Relaxed structures: Ta3Pb on amorphous HfO2

The learned potential PET-MAD made the oxide and the electrode by melting and quenching. DFT then relaxed the atoms toward forces of 0.1 eV/Å.

A periodic stack of oxide and electrode (Hf42O84Pb14Ta43), relaxed in r2SCAN:
183
Lattice="10.5 0 0 0 10.5 0 0 0 26.8478" pbc="T T T"
O 6.294 0.857 0.015
Hf 2.16 7.364 0.005
O 2.928 3.685 0.075
O 9.028 10.416 0.088
Hf 2.189 1.765 0.326
Hf 5.832 2.85 0.638
O 7.813 3.406 0.572
Hf 4.748 10.256 0.71
O 1.162 5.638 0.873
O 3.548 6.088 0.859
Hf 5.352 6.882 0.974
O 0.685 8.3 0.975
O 3.571 8.548 0.966
O 6.298 8.817 1.133
O 9.19 5.413 1.223
O 4.107 1.656 1.415
O 8.857 8.133 1.566
O 1.522 0.366 1.714
Hf 9.787 3.51 1.74
Hf 9.972 9.904 1.827
O 1.343 2.959 2.022
Hf 2.784 4.555 2.031
O 6.834 6.075 2.015
O 4.893 4.087 2.15
Hf 10.312 6.762 2.235
O 9.627 1.524 2.336
O 6.502 2.162 2.638
O 4.785 10.177 2.758
O 8.108 10.045 2.944
O 4.984 7.543 3.026
Hf 7.266 8.135 2.975
O 1.705 7.399 3.229
Hf 3.37 8.73 3.201
O 0.151 4.916 3.277
Hf 1.356 1.358 3.516
Hf 6.485 4.464 3.462
Hf 4.794 1.577 3.6
O 8.389 3.563 3.658
O 2.993 2.631 3.829
O 0.254 9.988 3.827
Hf 8.123 1.341 3.852
O 3.039 5.23 3.871
O 8.858 7.141 3.865
O 2.959 0.141 4.341
O 5.296 3.46 4.736
O 0.049 2.196 4.761
O 6.526 5.981 4.76
O 6.279 0.854 4.893
O 6.752 8.53 4.913
Hf 10.164 4.109 5.036
Hf 2.025 6.564 5.139
O 3.335 8.152 5.169
Hf 3.445 3.821 5.51
O 8.695 0.442 5.578
O 0.341 7.515 5.701
O 1.451 4.61 5.8
Hf 5.195 7.229 5.833
Hf 10.319 9.477 5.761
Hf 8.215 6.859 5.885
O 8.97 5.09 6.214
O 3.852 5.749 6.21
Hf 6.995 9.978 6.319
Hf 3.271 0.024 6.366
O 3.508 1.965 6.396
O 5.001 9.479 6.647
O 8.652 8.709 6.687
O 1.377 10.16 6.699
O 6.599 7.051 7.124
Pb 0.068 5.151 9.012
Pb 8.225 2.891 9.12
Pb 2.393 7.569 9.2
Pb 6.705 0.22 9.525
Pb 10.152 10.101 9.693
Pb 0.962 2.54 10.072
Pb 7.107 7.862 10.315
Pb 3.408 0.395 10.399
Pb 4.571 4.991 10.559
Ta 9.918 7.089 10.906
Ta 7.537 4.943 11.037
Ta 5.831 2.45 11.328
Ta 2.13 5.951 11.821
Ta 1.546 8.834 11.822
Ta 8.475 1.736 11.902
Ta 4.585 7.905 12.01
Ta 10.049 4.459 12.327
Ta 0.697 1.026 12.505
Ta 9.141 9.339 12.513
Ta 3.014 3.086 12.602
Ta 6.388 9.966 12.776
Ta 7.633 6.713 13.085
Ta 3.518 10.282 13.424
Ta 0.072 7.035 13.491
Ta 7.484 3.823 13.598
Ta 4.741 5.473 13.602
Ta 5.437 1.956 13.77
Ta 2.77 7.598 14.116
Ta 10.279 2.721 14.499
Ta 1.91 4.873 14.459
Ta 8.219 0.581 14.573
Ta 0.648 9.72 14.573
Ta 5.431 8.25 14.924
Ta 2.444 1.775 15.077
Ta 9.414 5.203 15.251
Ta 8.624 8.096 15.278
Ta 6.675 5.73 15.663
Ta 5.046 0.495 15.85
Ta 4.497 3.605 15.894
Ta 7.519 2.717 16.201
Ta 0.908 7.032 16.189
Ta 3.922 6.325 16.426
Ta 2.691 9.447 16.369
Ta 0.19 1.238 16.775
Ta 1.784 3.851 17.026
Ta 7.301 9.752 16.988
Ta 10.323 9.225 17.379
Ta 2.782 1.326 17.933
Pb 9.596 3.884 17.983
Ta 9.077 6.863 17.982
Ta 6.404 7.354 18.04
Ta 6.647 4.658 18.242
Pb 5.689 1.879 18.343
Ta 4.631 9.485 18.292
Pb 2.233 7.49 18.826
Pb 8.687 0.812 18.877
Pb 3.789 4.471 18.965
O 2.232 1.043 19.869
O 9.537 6.893 19.924
O 6.398 7.891 20.011
O 6.976 4.437 20.226
Hf 0.604 2.276 20.401
O 4.662 9.991 20.401
Hf 7.609 6.315 20.736
O 1.139 4.134 20.942
Hf 0.487 6.106 21.342
O 9.455 2.106 21.442
Hf 3.415 0.715 21.531
O 4.017 2.643 21.488
Hf 6.274 9.288 21.511
Hf 5.595 3.982 21.717
O 8.282 10.075 21.787
O 9.107 5.385 21.871
O 1.641 1.808 22.205
O 6.12 5.841 22.211
O 2.406 6.075 22.283
O 7.631 7.777 22.339
O 6.061 0.608 22.634
O 0.18 7.622 22.59
O 2.563 9.383 22.586
Hf 8.087 1.405 22.7
O 7.14 3.195 22.708
Hf 2.356 3.714 22.658
O 5.078 8.282 22.806
Hf 9.29 8.854 23.089
O 4.247 4.308 23.314
Hf 3.194 7.543 23.375
O 0.505 4.563 23.508
O 3.713 0.882 23.624
Hf 8.897 4.402 23.569
O 10.367 10.388 23.929
Hf 6.446 7.041 23.973
O 9.228 2.515 24.118
Hf 2.112 10.386 24.353
O 7.301 5.287 24.502
O 2.315 3.249 24.645
O 7.743 0.507 24.662
Hf 5.452 0.85 24.674
O 4.593 6.571 24.689
O 8.272 8.267 24.706
O 2.358 8.512 25.069
Hf 4.102 4.553 25.291
O 2.271 5.934 25.293
O 5.593 9.437 25.418
Hf 9.67 1.155 25.482
O 5.215 2.731 25.468
O 9.512 5.122 25.457
Hf 0.94 4.474 25.564
O 1.061 0.688 25.898
O 3.501 0.483 26.067
O 6.812 7.148 26.28
Hf 7.43 9.264 26.26
Hf 7.791 5.335 26.587
O 0.061 2.839 26.683
O 5.684 4.883 26.685

A periodic stack of oxide and electrode (Hf42O84Pb14Ta43), relaxed in r2SCAN:
183
Lattice="10.5 0 0 0 10.5 0 0 0 26.9312" pbc="T T T"
O 4.904 3.626 0.116
Hf 0.329 4.012 0.08
Hf 0.745 0.413 0.378
O 0.168 8.981 0.384
O 2.59 7.36 0.546
O 8.893 0.556 0.585
Hf 7.25 3.745 0.633
Hf 4.228 5.78 0.612
O 6.91 9.13 0.744
O 8.693 7.294 0.751
O 6.423 5.542 0.866
Hf 3.2 2.927 1.193
Hf 0.641 7.246 1.266
O 5.01 0.626 1.408
O 9.165 3.468 1.527
O 4.91 7.379 1.728
O 2.179 10.136 1.752
O 1.312 3.335 1.908
Hf 6.958 7.344 1.853
Hf 3.915 9.187 1.891
O 6.901 2.504 2.137
O 3.789 4.754 2.241
O 0.245 0.866 2.344
Hf 8.853 1.597 2.405
O 0.321 5.858 2.744
O 10.398 8.421 2.983
O 3.873 2.394 3.098
Hf 5.654 1.306 3.238
O 7.569 0.404 3.366
O 2.586 8.253 3.35
O 7.584 5.915 3.543
O 6.851 8.348 3.536
Hf 1.082 9.956 3.61
Hf 0.581 3.992 3.747
O 4.584 10.007 3.654
O 9.271 2.711 4.109
Hf 4.107 4.194 4.182
Hf 9.849 6.964 4.355
O 5.984 3.268 4.538
O 2.242 4.938 4.528
O 4.678 6.104 4.604
O 9.946 0.05 4.716
Hf 7.87 4.275 4.857
Hf 2.707 7.005 4.864
O 9.781 5.019 5.003
O 1.11 2.585 5.145
Hf 6.463 7.019 5.116
Hf 7.765 9.763 5.087
O 2.378 0.174 5.23
O 5.989 0.79 5.284
O 0.872 7.399 5.429
O 8.477 7.889 5.438
Hf 4.354 9.857 5.707
Hf 9.595 1.63 5.98
O 3.896 3.189 6.031
O 6.11 8.811 6.008
O 7.029 5.446 6.155
O 3.539 8.14 6.178
O 7.857 2.809 6.324
Hf 2.386 1.796 6.462
Hf 5.756 2.322 6.483
O 8.345 0.284 6.649
O 4.226 0.921 7.048
O 0.566 1.55 7.455
Pb 0.506 9.05 8.688
Pb 7.555 2.19 9.296
Pb 4.097 5.496 9.293
Ta 0.507 1.874 9.459
Pb 3.971 9.392 9.572
Pb 10.232 6.148 9.698
Pb 7.467 8.489 9.685
Ta 1.716 4.14 10.053
Ta 9.188 0.358 10.755
Ta 3.228 1.83 10.802
Ta 5.985 4.004 10.982
Ta 5.961 0.477 11.169
Ta 9.074 3.893 11.176
Ta 2.385 7.345 11.157
Ta 1.526 10.277 11.343
Ta 5.394 7.027 11.455
Ta 10.181 8.275 11.681
Ta 8.14 6.401 11.999
Ta 0.704 2.697 12.247
Ta 3.343 4.423 12.233
Ta 7.652 9.215 12.622
Ta 4.063 9.372 12.594
Ta 0.7 5.674 12.689
Ta 7.753 1.925 12.786
Ta 4.898 2.252 13.043
Pb 10.141 0.311 13.478
Ta 6.456 4.865 13.494
Ta 3.759 6.741 13.686
Ta 1.429 8.481 13.818
Ta 2.614 0.933 13.861
Ta 9.307 4.184 14.079
Ta 5.753 0.046 14.437
Ta 6.273 7.704 14.375
Ta 9.221 7.048 14.523
Ta 1.429 3.255 15.068
Ta 4.15 4.094 15.066
Ta 6.667 2.533 15.282
Ta 8.336 9.799 15.367
Ta 1.892 6.232 15.517
Ta 3.212 8.961 15.914
Ta 1.099 0.219 16.031
Ta 7.415 5.202 16.157
Ta 3.729 1.548 16.311
Pb 9.328 2.277 16.284
Ta 4.737 6.42 16.462
Ta 0.184 8.147 16.778
Ta 10.452 5.288 16.912
Ta 7.453 7.764 16.89
Pb 6.112 0.286 17.43
Ta 2.851 4.587 17.619
Pb 5.593 3.703 17.866
Pb 1.351 2.291 18.112
Pb 9.274 10.369 18.284
Ta 2.175 7.215 18.482
Pb 4.906 8.287 18.642
Ta 2.255 9.935 18.691
Pb 8.629 5.825 18.944
O 2.979 4.882 19.787
O 1.181 6.789 20.242
O 0.81 10.378 20.165
Hf 1.066 4.716 20.319
O 3.373 0.11 20.399
O 8.749 8.396 20.652
Hf 0.333 8.511 20.849
O 4.792 3.077 20.957
O 1.041 2.743 21.143
Hf 4.56 5.067 21.207
O 4.355 7.103 21.188
O 7.345 1.039 21.341
Hf 1.862 0.92 21.555
Hf 5.409 1.386 21.739
O 9.308 4.384 21.819
Hf 3.908 8.885 21.809
O 6.561 5.319 21.902
Hf 8.561 6.548 21.896
Hf 7.793 9.664 21.896
O 5.647 9.791 21.866
O 1.792 9.226 22.273
O 1.588 4.863 22.444
O 10.286 7.354 22.491
O 7.188 7.807 22.746
O 9.633 9.877 22.67
O 3.582 0.832 22.804
Hf 0.228 3.374 23.015
Hf 7.569 3.903 23.024
O 4.162 5.305 23.119
O 6.129 2.419 23.308
O 1.144 1.549 23.433
O 8.946 2.563 23.779
O 8.469 5.641 23.766
O 4.385 8.205 23.779
Hf 5.819 6.636 23.894
Hf 0.334 8.867 23.996
Hf 2.442 5.206 24.337
O 1.716 7.143 24.527
O 3.313 3.21 24.566
O 6.371 4.62 24.596
Hf 2.735 1.215 24.691
O 0.717 4.193 24.798
Hf 5.226 3.035 25.076
O 9.453 7.901 25.081
O 2.04 9.783 25.083
O 4.699 1.035 25.236
O 7.497 10.305 25.312
O 10.07 10.38 25.346
Hf 8.785 1.478 25.465
O 4.14 6.225 25.498
O 6.857 7.154 25.497
Hf 3.211 8.135 25.478
Hf 8.609 6.175 25.709
O 6.906 2.153 26.239
O 8.692 4.193 26.171
O 10.499 2.134 26.358
Hf 5.876 0.073 26.587
Hf 8.692 9.122 26.592
O 4.368 9.242 26.716
O 2.454 1.544 26.785
O 0.046 5.982 26.77
O 2.435 4.527 26.876

A periodic stack of oxide and electrode (Hf42O84Pb14Ta43), relaxed in r2SCAN:
183
Lattice="10.5 0 0 0 10.5 0 0 0 27.2664" pbc="T T T"
Hf 7.972 4.405 0.024
O 3.625 0.577 0.266
Hf 5.386 6.486 0.392
Hf 8.008 9.159 0.476
Hf 5.282 1.608 0.682
O 1.237 10.174 0.71
O 9.58 7.662 0.757
O 1.202 4.84 0.977
O 1.92 7.474 0.97
O 1.704 2.243 1.266
O 4.138 3.312 1.325
O 6.776 0.308 1.369
O 6.755 5.328 1.382
O 6.335 8.197 1.386
O 9.786 1.759 1.575
O 9.163 4.484 1.639
O 3.611 9.091 1.767
O 4.092 6.161 1.904
Hf 2.502 0.487 2.205
O 8.967 9.694 2.227
Hf 0.343 3.443 2.27
O 4.508 0.85 2.601
O 6.989 2.74 2.628
Hf 5.505 9.573 2.67
Hf 8.276 1.167 2.826
Hf 10.001 8.04 2.848
Hf 2.797 7.509 2.894
Hf 4.048 4.352 3.064
O 1.39 9.265 3.23
Hf 7.692 4.59 3.297
O 0.988 6.668 3.436
O 8.641 6.624 3.51
O 1.952 3.924 3.591
O 9.319 3.046 3.729
O 6.913 10.321 3.901
O 1.841 1.171 4.015
O 5.748 5.016 4.045
O 4.384 8.607 4.126
O 3.319 6.03 4.322
O 4.262 2.978 4.639
O 9.232 0.712 4.675
O 9.73 8.71 4.787
Hf 0.748 10.139 5.09
Hf 1.39 5.52 5.173
O 8.227 4.765 5.303
Hf 2.204 2.596 5.528
Hf 8.706 6.761 5.561
Hf 9.346 2.579 5.719
O 0.459 3.827 5.689
Hf 7.633 10.089 5.727
Hf 4.675 5.272 5.907
O 7.302 8.152 5.916
O 2.306 9.301 5.996
O 7.456 1.778 6.141
Hf 4.237 8.901 6.108
O 0.576 1.406 6.223
Hf 5.337 2.094 6.171
O 0.059 6.53 6.173
O 2.817 4.551 6.304
O 5.617 10.388 6.271
O 3.478 1.663 6.746
O 4.556 7.063 6.669
O 5.534 3.856 6.961
Pb 9.399 9.323 8.415
Pb 7.626 6.228 8.891
Pb 2.036 0.854 8.994
Pb 9.46 3.299 9.457
Pb 0.441 6.495 9.64
Pb 4.991 8.459 9.564
Pb 5.671 1.122 9.916
Pb 3.662 5.571 10.225
Ta 8.404 0.568 10.627
Ta 0.721 9.347 10.899
Ta 3.516 2.844 11.02
Ta 8.475 8.307 11.004
Ta 6.448 3.83 11.092
Ta 3.454 0.016 11.574
Ta 0.821 1.459 11.601
Ta 8.757 5.507 11.665
Ta 6.144 6.565 11.786
Ta 6.199 9.331 12.34
Ta 8.816 2.792 12.352
Ta 3.419 7.823 12.372
Ta 1.336 4.253 12.477
Ta 0.216 7.298 12.625
Ta 6.019 1.673 12.982
Ta 4.256 4.532 13.097
Ta 9.065 10.379 13.109
Ta 2.999 1.933 13.608
Ta 1.467 9.786 13.581
Ta 6.937 4.618 13.803
Ta 8.107 7.406 13.839
Ta 0.27 2.04 14.265
Ta 2.215 6.232 14.271
Ta 4.185 9.995 14.277
Ta 9.791 4.841 14.35
Ta 5.489 7.502 14.644
Ta 6.896 10.2 15.022
Ta 8.011 2.393 15.188
Ta 0.079 7.999 15.329
Ta 5.095 2.171 15.646
Ta 2.082 3.69 15.558
Ta 9.748 0.117 16.099
Ta 2.016 0.473 16.129
Pb 4.652 5.112 16.074
Ta 7.889 5.437 16.335
Ta 2.817 8.046 16.253
Ta 10.116 2.933 16.819
Ta 8.08 8.25 16.76
Ta 0.153 5.772 16.872
Ta 5.042 9.703 16.889
Pb 7.518 0.512 18.07
Pb 3.637 1.919 18.127
Ta 0.339 8.653 18.117
Pb 6.939 3.446 18.239
Pb 5.821 7.203 18.314
Pb 2.595 5.97 18.514
Ta 0.855 0.866 18.626
Ta 2.859 9.411 18.638
Ta 8.892 6.581 18.839
O 10.219 7.725 20.113
O 2.869 8.901 20.616
O 0.799 1.145 20.661
O 3.227 3.453 21.021
O 8.338 5.768 21.043
Hf 0.822 9.418 21.021
O 4.503 0.553 21.071
O 9.447 3.1 21.195
O 6.539 8.679 21.249
Hf 2.771 1.586 21.306
O 4.739 6.75 21.499
O 6.262 3.51 21.573
Hf 3.358 5.223 21.823
Hf 4.545 9.018 21.785
O 9.598 10.088 21.841
O 1.481 5.664 21.869
Hf 6.686 6.776 21.922
O 7.622 1.138 21.977
Hf 10.212 6.52 21.965
Hf 9.861 1.593 22.302
Hf 8.043 3.975 22.272
Hf 5.715 1.755 22.364
Hf 7.778 9.667 22.649
O 1.88 0.065 22.66
O 0.752 8.104 22.676
O 8.594 7.627 22.954
O 3.73 1.908 23.121
O 5.688 10.249 23.214
O 9.654 5.208 23.449
O 3.644 8.413 23.439
O 0.931 2.525 23.467
O 6.949 5.376 23.453
O 4.045 4.826 23.615
O 8.836 2.716 23.776
O 6.304 7.836 23.775
Hf 1.83 9.033 24.103
O 6.244 2.57 24.217
O 8.269 0.02 24.312
Hf 2.468 1.5 24.633
Hf 10.446 3.842 24.814
Hf 7.876 6.691 24.773
Hf 5.156 4.162 25.046
Hf 5.369 9.226 25.035
O 0.943 0.152 25.223
O 3.391 10.108 25.195
Hf 7.678 1.54 25.428
O 3.805 2.738 25.727
O 1.323 5.062 25.718
O 1.447 7.964 25.798
O 1.277 2.555 26.032
O 6.577 5.52 26.013
O 7.375 8.175 26.048
O 6.079 0.338 26.08
O 9.216 5.657 26.089
O 9.209 2.912 26.255
O 4.516 8.065 26.523
O 4.124 5.148 26.614
O 8.854 0.266 26.792
O 6.611 2.886 26.872
Hf 0.179 1.083 27.067
Hf 2.61 3.816 27.104
Hf 0.597 6.518 27.051
Hf 2.794 9.102 27.099
